Relaxed crystal structures

Hf2TcRh (Fm-3m), relaxed in r2SCAN:
{"group": "Fm-3m", "cell": {"a": 6.483}, "sites": [["Tc", "4a", 0, 0, 0], ["Rh", "4b", 0.5, 0.5, 0.5], ["Hf", "8c", 0.25, 0.25, 0.25]]}

Hf2TcOs (P4/mmm), relaxed in r2SCAN:
{"group": "P4/mmm", "cell": {"a": 3.236, "c": 6.507}, "sites": [["Tc", "1a", 0, 0, 0], ["Os", "1b", 0, 0, 0.5], ["Hf", "2h", 0.5, 0.5, 0.249]]}

Sc2TcPt (Fm-3m), relaxed in r2SCAN:
{"group": "Fm-3m", "cell": {"a": 6.469}, "sites": [["Tc", "4a", 0, 0, 0], ["Pt", "4b", 0.5, 0.5, 0.5], ["Sc", "8c", 0.25, 0.25, 0.25]]}

LuTaTc2 (Fm-3m), relaxed in r2SCAN:
{"group": "Fm-3m", "cell": {"a": 6.484}, "sites": [["Lu", "4a", 0, 0, 0], ["Ta", "4b", 0.5, 0.5, 0.5], ["Tc", "8c", 0.25, 0.25, 0.25]]}

LuTaTc2 (P4/mmm), relaxed in r2SCAN:
{"group": "P4/mmm", "cell": {"a": 3.231, "c": 6.637}, "sites": [["Lu", "1a", 0, 0, 0], ["Ta", "1b", 0, 0, 0.5], ["Tc", "2h", 0.5, 0.5, 0.2754]]}

ScHfTc2 (Fm-3m), relaxed in r2SCAN:
{"group": "Fm-3m", "cell": {"a": 6.474}, "sites": [["Sc", "4a", 0, 0, 0], ["Hf", "4b", 0.5, 0.5, 0.5], ["Tc", "8c", 0.25, 0.25, 0.25]]}

ZrTc2Sn (Fm-3m), relaxed in r2SCAN:
{"group": "Fm-3m", "cell": {"a": 6.517}, "sites": [["Zr", "4a", 0, 0, 0], ["Sn", "4b", 0.5, 0.5, 0.5], ["Tc", "8c", 0.25, 0.25, 0.25]]}

Hf2TcCu (Fm-3m), relaxed in r2SCAN:
{"group": "Fm-3m", "cell": {"a": 6.475}, "sites": [["Tc", "4a", 0, 0, 0], ["Cu", "4b", 0.5, 0.5, 0.5], ["Hf", "8c", 0.25, 0.25, 0.25]]}

Hf2TcOs (Fm-3m), relaxed in PBEsol:
{"group": "Fm-3m", "cell": {"a": 6.446}, "sites": [["Tc", "4a", 0, 0, 0], ["Os", "4b", 0.5, 0.5, 0.5], ["Hf", "8c", 0.25, 0.25, 0.25]]}
